Relaxed structures from a DFT study of an N dangling bond (backed by two Si) near the interface of nitrided SiO2 on Si(001)

They can include metastable forms and reference structures, such as a clean host or a free molecule. Learned potentials proposed many of the starting structures, and made any amorphous part.

A reaction's end (H6N9O79Si169, net moment 1 μB), relaxed in r2SCAN:
263
Lattice="12.1738 0 0 0 12.1738 0 0.1774 0.0424 29.7856" pbc="T T T"
O 0.754 5.765 0.141
O 4.861 9.851 0.166
O 7.219 2.606 0.304
Si 1.604 0.306 0.4
Si 10.7 11.732 0.351
Si 8.771 3.054 0.561
O 1.313 3.405 0.639
Si 4.043 5.39 0.558
Si 10.774 7.881 0.605
Si 6.364 10.37 0.593
Si 5.789 1.92 0.667
Si 8.493 7.004 0.736
Si 3.419 9.278 0.732
Si 0.084 6.342 1.566
Si 9.793 1.269 1.748
Si 1.41 2.225 1.77
Si 10.953 9.88 1.816
Si 4.859 3.668 1.907
Si 8.616 4.97 1.89
Si 3.767 7.295 1.887
Si 7.353 8.656 1.904
Si 6.114 0.039 1.996
Si 2.426 10.941 1.974
Si 11.641 1.859 3.116
Si 10.563 5.448 3.098
Si 1.846 6.762 3.132
Si 8.029 0.623 3.225
Si 6.743 4.329 3.203
Si 5.567 7.928 3.25
Si 9.171 9.294 3.249
Si 3.085 2.981 3.263
Si 0.602 10.31 3.255
Si 4.251 11.649 3.301
Si 0.041 0.037 4.537
Si 7.382 2.483 4.541
Si 11.055 3.662 4.537
Si 2.437 4.894 4.498
Si 9.861 7.337 4.451
Si 6.156 6.113 4.606
Si 1.258 8.514 4.595
Si 4.905 9.77 4.576
Si 3.709 1.252 4.694
Si 8.585 11.035 4.667
Si 9.208 3.089 5.902
Si 0.667 4.288 5.923
Si 4.277 5.5 5.89
Si 8.032 6.731 5.877
Si 11.606 7.927 5.926
Si 3.094 9.144 5.935
Si 6.73 10.388 5.948
Si 1.844 0.63 5.96
Si 5.579 1.87 5.958
Si 10.435 11.623 5.967
Si 6.147 0.032 7.316
Si 9.809 1.277 7.295
Si 1.267 2.478 7.3
Si 4.922 3.701 7.285
Si 8.605 4.918 7.273
Si 0.051 6.112 7.288
Si 3.699 7.313 7.286
Si 7.38 8.543 7.263
Si 11.025 9.762 7.294
Si 2.478 10.967 7.294
Si 7.989 0.638 8.647
Si 6.757 4.324 8.632
Si 5.544 7.925 8.627
Si 9.189 9.16 8.644
Si 4.306 11.59 8.649
Si 11.624 1.879 8.664
Si 3.099 3.081 8.654
Si 10.413 5.525 8.657
Si 1.876 6.719 8.657
Si 0.675 10.348 8.666
Si 0.067 0.023 9.987
Si 3.69 1.243 9.997
Si 7.374 2.479 9.971
Si 11.036 3.714 10.014
Si 2.513 4.913 10.033
Si 6.156 6.134 10.031
Si 9.794 7.345 10.028
Si 1.267 8.525 10.044
Si 4.908 9.746 9.995
Si 8.583 10.98 10.007
Si 5.535 1.866 11.305
Si 9.198 3.105 11.33
Si 6.737 10.357 11.34
Si 10.429 11.58 11.343
Si 1.877 0.616 11.371
Si 0.688 4.298 11.388
Si 4.332 5.554 11.413
Si 7.979 6.733 11.406
Si 11.606 7.943 11.414
Si 3.092 9.139 11.4
Si 6.088 0.022 12.641
Si 9.845 1.272 12.629
Si 1.317 2.455 12.721
Si 4.992 3.688 12.687
Si 8.594 4.885 12.752
Si 12.225 6.105 12.762
Si 3.717 7.371 12.836
Si 7.347 8.565 12.754
Si 11.003 9.79 12.769
Si 2.43 10.953 12.756
Si 7.966 0.673 13.859
Si 3.194 3.066 14.024
Si 4.276 11.572 14.047
Si 11.655 1.827 14.05
Si 6.777 4.265 14.119
Si 10.425 5.43 14.131
Si 9.166 9.195 14.108
Si 1.834 6.746 14.154
Si 5.574 7.992 14.206
Si 0.618 10.369 14.202
Si 8.533 11.146 15.315
Si 3.762 1.241 15.391
Si 7.415 2.373 15.365
Si 2.53 4.853 15.374
Si 9.8 7.3 15.383
Si 12.195 0.064 15.541
Si 11.05 3.581 15.498
Si 6.172 6.061 15.506
Si 1.186 8.537 15.604
Si 4.967 9.898 15.56
Si 5.762 1.299 16.633
Si 9.37 2.427 16.678
Si 0.887 3.882 16.717
Si 4.177 5.831 16.734
Si 7.943 6.985 16.73
Si 6.624 11.241 16.706
Si 10.12 12.191 16.703
Si 1.873 0.931 16.753
Si 3.193 8.903 16.809
Si 11.386 8.086 16.895
H 10.799 9.454 16.949
O 3.713 7.369 17.035
O 7.275 8.508 17.015
O 1.398 2.42 17.293
H 5.589 1.862 17.999
O 0.731 4.907 17.975
O 2.341 12.168 18.022
O 9.02 3.232 18.111
O 4.236 5.174 18.231
N 9.967 11.356 18.253
O 0.425 10.495 18.389
N 7.189 10.817 18.369
Si 7.053 9.112 18.522
N 3.017 9.5 18.452
Si 1.965 10.808 18.829
Si 8.419 6.7 19.029
O 5.578 8.722 19.016
Si 8.48 11.679 19.11
Si 11.209 10.598 19.218
O 8.198 1.108 19.299
Si 11.202 7.484 19.253
O 8.146 8.295 19.421
Si 8.38 2.713 19.511
Si 0.846 5.236 19.553
O 7.151 5.856 19.556
Si 4.084 8.745 19.608
Si 3.813 5.601 19.745
N 9.958 6.221 19.683
O 0.437 6.805 19.742
O 6.905 3.303 19.893
O 3.713 7.205 19.954
O 2.346 4.988 20.093
N 10.986 9.037 20.064
O 11.886 4.354 20.301
O 1.977 11.033 20.429
O 11.348 11.728 20.396
Si 6.55 4.747 20.556
O 8.771 11.164 20.626
Si 10.368 4.812 20.708
O 4.952 4.939 20.693
N 9.39 3.318 20.799
O 4.076 9.633 20.969
Si 10.099 11.696 21.433
Si 2.94 10.574 21.646
Si 10.759 9.036 21.803
O 7.339 5.013 21.951
O 9.826 0.921 22.095
Si 9.282 2.417 22.309
O 10.49 5.353 22.253
O 9.448 8.209 22.257
O 3.504 11.939 22.3
O 10.509 10.52 22.438
O 12.058 8.488 22.607
O 2.202 9.689 22.765
O 7.796 2.245 22.988
O 5.869 0.408 23.175
O 10.327 3.03 23.364
Si 7.05 5.67 23.4
Si 10.977 4.494 23.544
O 5.451 5.568 23.487
Si 4.304 0.287 23.591
O 0.412 4.41 23.607
O 7.45 7.234 23.555
Si 0.985 9.099 23.63
Si 8.754 8.194 23.732
Si 7.01 1.224 23.997
O 2.895 5.226 24.002
O 3.886 1.764 24.152
O 8.404 9.69 24.294
O 8.078 0.164 24.545
O 7.791 4.79 24.544
Si 4.366 5.421 24.644
O 1.447 7.892 24.602
O 0.444 10.271 24.591
Si 1.567 4.624 24.708
H 9.668 7.569 24.68
O 4.021 11.386 24.771
O 10.374 5.058 24.929
Si 8.802 11.026 25.141
O 10.366 11.43 25.079
O 6.21 1.952 25.25
Si 4.646 2.448 25.442
O 1.889 3.283 25.543
O 4.676 4.068 25.478
O 4.486 6.752 25.552
H 6.354 11.402 25.646
Si 8.974 4.653 25.651
O 1.076 5.631 25.849
Si 11.725 10.907 25.762
O 5.277 9.356 25.885
Si 0.894 7.206 25.962
O 11.498 7.441 26.221
Si 4.296 10.635 26.162
O 9.056 3.154 26.262
Si 5.23 7.842 26.491
O 0.395 12.054 26.518
O 2.925 9.971 26.744
O 8.43 10.792 26.697
O 6.728 7.381 26.81
N 3.778 2.044 26.901
O 8.702 5.665 26.859
O 11.301 9.876 26.927
Si 2.294 2.937 27.076
O 9.216 8.212 27.248
O 1.688 7.727 27.257
Si 10.818 8.402 27.323
O 4.772 11.712 27.299
O 10.796 1.478 27.466
Si 8.142 7.029 27.489
Si 9.4 2.271 27.586
O 1.145 2.045 27.741
Si 12.25 0.855 27.774
H 7.268 1.361 27.836
O 4.279 7.942 27.802
Si 2.839 8.708 27.763
N 8.234 1.058 27.866
O 2.352 4.254 28.047
Si 4.193 0.854 28.067
Si 8.456 11.559 28.125
O 9.553 3.312 28.839
O 11.34 8.072 28.803
O 9.864 11.332 28.918
O 2.932 0.467 29.006
O 5.356 1.475 29.008
O 7.291 10.848 29
O 7.938 6.815 29.064
H 5.137 5.63 29.189
O 2.537 9.165 29.271
N 0.208 0.128 29.363
Si 2.104 4.703 29.605

A reaction's end (H6N9O79Si169, net moment 1 μB), relaxed in r2SCAN:
263
Lattice="12.1738 0 0 0 12.1738 0 0.1774 0.0424 29.7856" pbc="T T T"
O 0.637 5.744 0.104
O 4.863 9.853 0.159
O 7.267 2.518 0.298
Si 10.7 11.718 0.329
Si 1.619 0.287 0.358
Si 3.929 5.42 0.484
Si 5.803 1.913 0.645
Si 8.793 3.035 0.553
O 1.234 3.401 0.63
Si 10.749 7.885 0.593
Si 6.36 10.372 0.602
Si 8.476 6.987 0.727
Si 3.413 9.289 0.71
H 6.064 4.768 1.156
Si 0.038 6.334 1.556
Si 9.816 1.256 1.74
Si 1.424 2.208 1.736
Si 4.933 3.748 1.802
Si 10.939 9.874 1.806
Si 8.617 4.952 1.885
Si 3.742 7.295 1.857
Si 7.345 8.645 1.895
Si 6.099 0.042 2
Si 2.418 10.94 1.962
Si 11.667 1.828 3.109
Si 10.56 5.428 3.094
Si 1.828 6.747 3.1
Si 8.035 0.608 3.212
Si 3.11 2.988 3.215
Si 6.783 4.296 3.239
Si 5.555 7.904 3.223
Si 9.164 9.274 3.242
Si 0.596 10.296 3.24
Si 4.243 11.635 3.297
Si 9.857 7.317 4.443
Si 0.046 0.014 4.534
Si 11.068 3.638 4.521
Si 2.439 4.881 4.465
Si 7.396 2.442 4.565
Si 6.151 6.099 4.593
Si 1.252 8.495 4.574
Si 4.898 9.745 4.559
Si 3.711 1.257 4.666
Si 8.582 11.018 4.655
Si 1.851 0.621 5.944
Si 9.229 3.067 5.901
Si 0.677 4.269 5.903
Si 4.273 5.48 5.872
Si 8.029 6.715 5.865
Si 11.605 7.909 5.913
Si 3.087 9.123 5.918
Si 6.724 10.368 5.932
Si 5.574 1.847 5.954
Si 10.434 11.603 5.958
Si 9.817 1.254 7.292
Si 1.27 2.463 7.288
Si 4.921 3.684 7.271
Si 8.607 4.9 7.259
Si 0.055 6.092 7.27
Si 3.696 7.294 7.27
Si 7.378 8.526 7.253
Si 11.025 9.743 7.283
Si 2.48 10.951 7.277
Si 6.141 12.181 7.306
Si 7.987 0.619 8.633
Si 3.1 3.063 8.643
Si 6.757 4.306 8.617
Si 10.415 5.507 8.642
Si 1.876 6.7 8.644
Si 5.541 7.906 8.613
Si 9.188 9.142 8.633
Si 4.303 11.567 8.64
Si 11.63 1.86 8.657
Si 0.676 10.332 8.65
Si 3.689 1.224 9.985
Si 7.371 2.46 9.957
Si 11.035 3.697 10.001
Si 2.511 4.895 10.021
Si 6.155 6.115 10.016
Si 9.793 7.327 10.015
Si 1.266 8.508 10.029
Si 4.905 9.725 9.985
Si 8.582 10.961 9.995
Si 0.07 12.178 9.978
Si 5.533 1.847 11.293
Si 9.196 3.087 11.316
Si 6.735 10.338 11.327
Si 10.428 11.563 11.33
Si 1.877 0.598 11.362
Si 0.686 4.281 11.377
Si 4.331 5.536 11.4
Si 7.977 6.714 11.393
Si 11.606 7.926 11.4
Si 3.09 9.119 11.39
Si 9.843 1.255 12.616
Si 6.087 12.177 12.629
Si 1.315 2.438 12.71
Si 4.989 3.67 12.674
Si 8.591 4.866 12.739
Si 7.345 8.547 12.741
Si 2.429 10.934 12.745
Si 12.223 6.088 12.751
Si 3.715 7.351 12.825
Si 11.002 9.772 12.756
Si 7.964 0.656 13.847
Si 11.652 1.811 14.037
Si 3.192 3.05 14.013
Si 4.275 11.553 14.035
Si 6.775 4.246 14.107
Si 10.42 5.413 14.119
Si 1.832 6.728 14.143
Si 9.163 9.178 14.094
Si 5.571 7.974 14.194
Si 0.616 10.351 14.19
Si 8.53 11.128 15.302
Si 3.76 1.224 15.377
Si 7.413 2.356 15.355
Si 2.527 4.836 15.364
Si 9.792 7.284 15.37
Si 12.191 0.046 15.526
Si 11.047 3.564 15.487
Si 6.167 6.041 15.493
Si 4.963 9.879 15.55
Si 1.185 8.519 15.593
Si 5.759 1.28 16.621
Si 1.869 0.913 16.736
Si 9.368 2.409 16.669
Si 0.883 3.864 16.706
Si 4.174 5.815 16.724
Si 7.934 6.967 16.719
Si 6.622 11.222 16.693
Si 10.116 12.174 16.69
Si 3.19 8.887 16.803
Si 11.382 8.066 16.879
H 10.795 9.434 16.937
O 3.713 7.353 17.027
O 7.255 8.484 17.01
O 1.394 2.401 17.279
H 5.585 1.841 17.987
O 0.727 4.884 17.967
O 2.336 12.148 18.003
O 9.023 3.211 18.104
O 4.234 5.161 18.223
N 9.963 11.339 18.239
N 3.011 9.484 18.445
O 0.418 10.476 18.375
N 7.186 10.798 18.355
Si 7.045 9.094 18.515
Si 1.958 10.792 18.815
Si 8.414 6.68 19.016
O 5.571 8.717 19.026
Si 8.476 11.659 19.097
Si 11.197 7.461 19.234
Si 11.202 10.577 19.203
O 8.196 1.088 19.288
O 8.14 8.274 19.409
Si 8.383 2.691 19.505
Si 0.844 5.219 19.543
O 7.146 5.836 19.544
Si 4.075 8.735 19.61
Si 3.812 5.587 19.737
N 9.953 6.199 19.667
O 0.433 6.788 19.726
O 6.907 3.281 19.882
O 3.711 7.19 19.951
N 10.972 9.015 20.043
O 2.344 4.974 20.084
O 11.886 4.339 20.297
O 1.963 11.028 20.413
O 11.341 11.701 20.387
Si 6.548 4.725 20.543
O 8.763 11.143 20.613
Si 10.365 4.793 20.697
O 4.95 4.919 20.681
N 9.396 3.292 20.792
O 4.053 9.624 20.971
Si 10.091 11.668 21.423
Si 2.919 10.578 21.637
Si 10.743 9.007 21.78
O 7.341 4.982 21.936
O 9.827 0.89 22.095
O 10.477 5.34 22.241
O 9.434 8.179 22.238
Si 9.311 2.395 22.308
O 3.473 11.948 22.288
O 10.492 10.487 22.424
O 12.049 8.461 22.572
O 2.172 9.707 22.763
O 7.846 2.235 23.028
O 5.842 0.514 23.072
O 10.381 3.007 23.337
Si 7.05 5.638 23.385
Si 4.303 0.324 23.546
Si 10.985 4.489 23.529
O 5.452 5.531 23.468
O 7.443 7.202 23.54
O 0.42 4.446 23.596
Si 0.949 9.1 23.606
Si 8.749 8.157 23.717
Si 6.984 1.227 23.98
O 2.897 5.238 23.99
O 3.85 1.777 24.145
O 8.39 9.641 24.293
O 7.79 4.766 24.533
O 0.36 10.266 24.546
O 7.911 0.065 24.565
Si 4.368 5.433 24.631
O 1.423 7.907 24.587
Si 1.572 4.64 24.702
H 9.671 7.528 24.657
O 4.152 11.399 24.726
O 10.371 5.037 24.916
Si 8.729 10.986 25.146
O 10.283 11.447 25.075
O 6.182 1.958 25.229
Si 4.624 2.462 25.428
O 1.872 3.287 25.529
O 4.658 4.084 25.483
O 4.503 6.791 25.498
Si 8.973 4.631 25.638
Si 11.655 10.905 25.725
O 1.103 5.649 25.852
O 5.355 9.39 25.877
Si 0.891 7.221 25.953
Si 4.353 10.654 26.129
O 9.058 3.132 26.243
O 11.494 7.422 26.227
Si 5.255 7.865 26.455
O 0.355 12.032 26.48
O 2.969 10.007 26.696
O 8.363 10.746 26.701
O 6.729 7.353 26.792
N 3.769 2.049 26.89
O 8.7 5.637 26.852
O 11.246 9.866 26.886
Si 2.276 2.924 27.058
O 1.688 7.782 27.228
O 9.205 8.181 27.249
O 4.851 11.748 27.234
Si 10.802 8.39 27.315
O 10.8 1.473 27.461
Si 8.134 6.997 27.484
Si 9.4 2.255 27.571
H 7.27 1.333 27.73
O 1.154 1.998 27.717
Si 2.857 8.748 27.722
Si 12.243 0.824 27.75
N 8.235 1.038 27.819
O 4.288 7.969 27.755
Si 4.21 0.847 28.035
O 2.285 4.237 28.033
Si 8.443 11.543 28.11
O 9.554 3.297 28.824
O 11.335 8.094 28.798
O 9.862 11.329 28.892
O 2.952 0.408 28.961
O 5.354 1.475 28.992
O 7.294 10.855 29.019
H 4.946 5.652 29.06
O 7.92 6.781 29.057
O 2.553 9.203 29.229
N 0.215 0.097 29.337
Si 2.002 4.698 29.581

A reaction's end (H6N9O79Si169, net moment 1 μB), relaxed in r2SCAN:
263
Lattice="12.1738 0 0 0 12.1738 0 0.1774 0.0424 29.7856" pbc="T T T"
O 0.763 5.769 0.13
O 4.864 9.83 0.191
Si 1.607 0.269 0.319
Si 10.683 11.699 0.282
O 7.197 2.629 0.399
Si 8.764 3.042 0.508
O 1.297 3.411 0.644
Si 4.041 5.374 0.561
Si 10.769 7.889 0.59
Si 6.373 10.354 0.58
Si 5.784 1.898 0.662
Si 8.493 6.989 0.722
Si 3.411 9.272 0.716
Si 0.083 6.345 1.545
Si 9.794 1.247 1.708
Si 1.419 2.194 1.729
Si 10.944 9.882 1.818
Si 4.862 3.657 1.922
Si 8.622 4.951 1.885
Si 3.755 7.282 1.887
Si 7.35 8.636 1.911
Si 6.115 0.02 2.006
Si 2.413 10.94 1.961
Si 11.643 1.827 3.077
Si 10.564 5.441 3.082
Si 1.836 6.753 3.125
Si 8.038 0.613 3.201
Si 3.079 2.961 3.248
Si 6.749 4.32 3.195
Si 5.559 7.914 3.244
Si 9.167 9.282 3.244
Si 0.596 10.303 3.244
Si 4.244 11.633 3.288
Si 0.037 0.028 4.533
Si 7.383 2.47 4.535
Si 11.063 3.642 4.511
Si 2.428 4.878 4.49
Si 9.861 7.321 4.451
Si 6.153 6.099 4.606
Si 1.254 8.503 4.591
Si 4.9 9.755 4.575
Si 3.702 1.24 4.688
Si 8.581 11.028 4.662
Si 5.578 1.853 5.946
Si 9.217 3.074 5.883
Si 0.661 4.271 5.911
Si 4.272 5.482 5.88
Si 8.029 6.719 5.871
Si 11.603 7.917 5.922
Si 3.087 9.13 5.93
Si 6.726 10.38 5.94
Si 1.84 0.616 5.954
Si 10.432 11.609 5.961
Si 6.142 0.021 7.313
Si 9.808 1.266 7.29
Si 1.264 2.466 7.297
Si 4.918 3.684 7.278
Si 8.606 4.902 7.263
Si 0.049 6.097 7.281
Si 3.694 7.296 7.281
Si 7.378 8.531 7.259
Si 11.021 9.749 7.293
Si 2.473 10.954 7.292
Si 7.987 0.627 8.639
Si 3.096 3.068 8.648
Si 6.755 4.308 8.62
Si 10.41 5.512 8.65
Si 5.54 7.911 8.619
Si 9.185 9.147 8.641
Si 4.302 11.577 8.644
Si 11.622 1.866 8.659
Si 1.872 6.702 8.652
Si 0.671 10.334 8.662
Si 3.686 1.229 9.992
Si 7.369 2.466 9.965
Si 11.032 3.702 10.009
Si 2.509 4.898 10.029
Si 6.154 6.119 10.021
Si 9.789 7.331 10.024
Si 1.262 8.51 10.04
Si 4.903 9.731 9.99
Si 8.579 10.967 10.001
Si 0.063 12.184 9.984
Si 5.53 1.853 11.299
Si 9.194 3.093 11.324
Si 6.733 10.342 11.333
Si 10.424 11.567 11.338
Si 1.873 0.603 11.367
Si 0.684 4.285 11.384
Si 4.33 5.541 11.406
Si 7.974 6.718 11.4
Si 11.602 7.928 11.409
Si 3.088 9.123 11.395
Si 9.84 1.259 12.623
Si 6.083 12.182 12.635
Si 1.311 2.441 12.716
Si 4.988 3.674 12.681
Si 8.589 4.871 12.747
Si 7.342 8.552 12.748
Si 12.22 6.091 12.759
Si 3.714 7.356 12.831
Si 10.998 9.775 12.764
Si 2.425 10.938 12.751
Si 7.961 0.66 13.853
Si 11.649 1.814 14.045
Si 3.19 3.053 14.018
Si 4.271 11.557 14.041
Si 6.773 4.251 14.114
Si 10.418 5.417 14.129
Si 1.83 6.733 14.149
Si 9.16 9.181 14.103
Si 5.569 7.978 14.202
Si 0.614 10.354 14.197
Si 8.528 11.133 15.307
Si 3.757 1.227 15.384
Si 7.411 2.359 15.359
Si 2.527 4.839 15.367
Si 9.791 7.288 15.38
Si 12.187 0.049 15.533
Si 11.044 3.567 15.493
Si 6.168 6.047 15.501
Si 1.181 8.523 15.6
Si 4.961 9.884 15.556
Si 5.756 1.286 16.627
Si 1.866 0.915 16.744
Si 9.365 2.413 16.676
Si 0.884 3.869 16.711
Si 4.173 5.817 16.73
Si 7.935 6.973 16.733
Si 6.62 11.227 16.7
Si 10.114 12.175 16.699
Si 3.187 8.891 16.81
Si 11.38 8.071 16.89
H 10.794 9.44 16.932
O 3.709 7.356 17.022
O 7.257 8.491 17.013
O 1.392 2.404 17.281
H 5.583 1.852 17.99
O 0.734 4.896 17.964
O 2.331 12.148 18.008
O 9.015 3.221 18.102
O 4.232 5.164 18.226
N 9.96 11.339 18.243
N 3.008 9.485 18.449
O 0.414 10.476 18.379
N 7.184 10.804 18.358
Si 7.043 9.1 18.521
Si 1.952 10.792 18.825
Si 8.413 6.686 19.032
O 5.567 8.723 19.021
Si 8.474 11.668 19.103
Si 11.195 7.468 19.249
Si 11.199 10.577 19.214
O 8.196 1.097 19.28
O 8.138 8.282 19.415
Si 8.381 2.701 19.509
Si 0.845 5.225 19.545
O 7.145 5.842 19.552
Si 4.074 8.738 19.616
Si 3.813 5.589 19.744
N 9.954 6.206 19.674
O 0.434 6.794 19.728
O 6.905 3.29 19.885
O 3.711 7.193 19.949
O 2.344 4.976 20.084
N 10.969 9.018 20.055
O 11.885 4.34 20.285
O 1.961 11.025 20.42
O 11.339 11.704 20.389
Si 6.55 4.731 20.559
O 8.762 11.151 20.615
Si 10.368 4.796 20.704
O 4.951 4.923 20.685
N 9.396 3.302 20.789
O 4.053 9.628 20.973
Si 10.09 11.675 21.429
Si 2.916 10.575 21.649
Si 10.735 9.012 21.799
O 7.342 4.994 21.948
O 9.833 0.904 22.081
O 10.492 5.343 22.243
Si 9.306 2.403 22.307
O 9.425 8.188 22.251
O 3.466 11.942 22.3
O 10.488 10.497 22.43
O 12.041 8.471 22.589
O 2.171 9.693 22.764
O 7.835 2.241 22.998
O 5.838 0.509 23.061
O 10.378 3.011 23.332
Si 7.047 5.644 23.404
Si 10.985 4.489 23.54
O 5.446 5.534 23.471
O 7.433 7.212 23.549
Si 4.307 0.317 23.556
O 0.42 4.434 23.608
Si 0.944 9.112 23.623
Si 8.74 8.167 23.737
Si 6.986 1.228 23.965
O 2.885 5.246 23.998
O 3.843 1.762 24.156
O 8.39 9.647 24.315
O 7.927 0.07 24.521
O 7.786 4.777 24.549
O 0.373 10.297 24.548
Si 4.361 5.428 24.633
O 1.413 7.919 24.605
Si 1.567 4.637 24.717
H 9.665 7.525 24.665
O 4.166 11.384 24.733
O 10.365 5.038 24.916
O 10.281 11.449 25.076
O 6.188 1.972 25.194
Si 8.72 11.005 25.168
Si 4.639 2.453 25.427
O 4.638 4.075 25.475
O 4.503 6.78 25.512
O 1.873 3.291 25.552
Si 8.974 4.613 25.656
Si 11.658 10.934 25.728
O 1.09 5.65 25.861
O 5.359 9.373 25.886
Si 0.882 7.221 25.965
Si 4.365 10.642 26.138
O 9.051 3.123 26.242
O 11.487 7.431 26.243
Si 5.26 7.851 26.465
O 0.343 12.076 26.476
O 2.978 9.992 26.703
O 8.342 10.786 26.711
O 8.735 5.658 26.849
O 6.733 7.337 26.806
N 3.787 2.034 26.89
O 11.279 9.882 26.888
Si 2.309 2.924 27.07
O 1.69 7.768 27.241
O 4.858 11.726 27.249
O 9.205 8.208 27.261
Si 10.801 8.42 27.317
O 10.841 1.604 27.469
Si 8.152 7.004 27.48
Si 9.324 2.214 27.593
H 6.261 4.161 27.621
Si 12.229 0.882 27.738
H 6.608 3.514 27.744
Si 2.863 8.732 27.724
O 1.204 2.003 27.765
O 4.293 7.953 27.77
Si 4.215 0.828 28.034
N 8.219 1.07 27.955
O 2.359 4.243 28.047
Si 8.412 11.636 28.116
O 9.509 3.353 28.808
O 11.342 8.115 28.802
O 2.938 0.345 28.934
O 9.847 11.236 28.907
O 7.306 10.804 29.019
O 5.259 1.479 29.072
O 7.937 6.79 29.061
H 5.14 5.648 29.207
O 2.556 9.181 29.239
N 0.199 0.104 29.326
Si 2.103 4.694 29.595
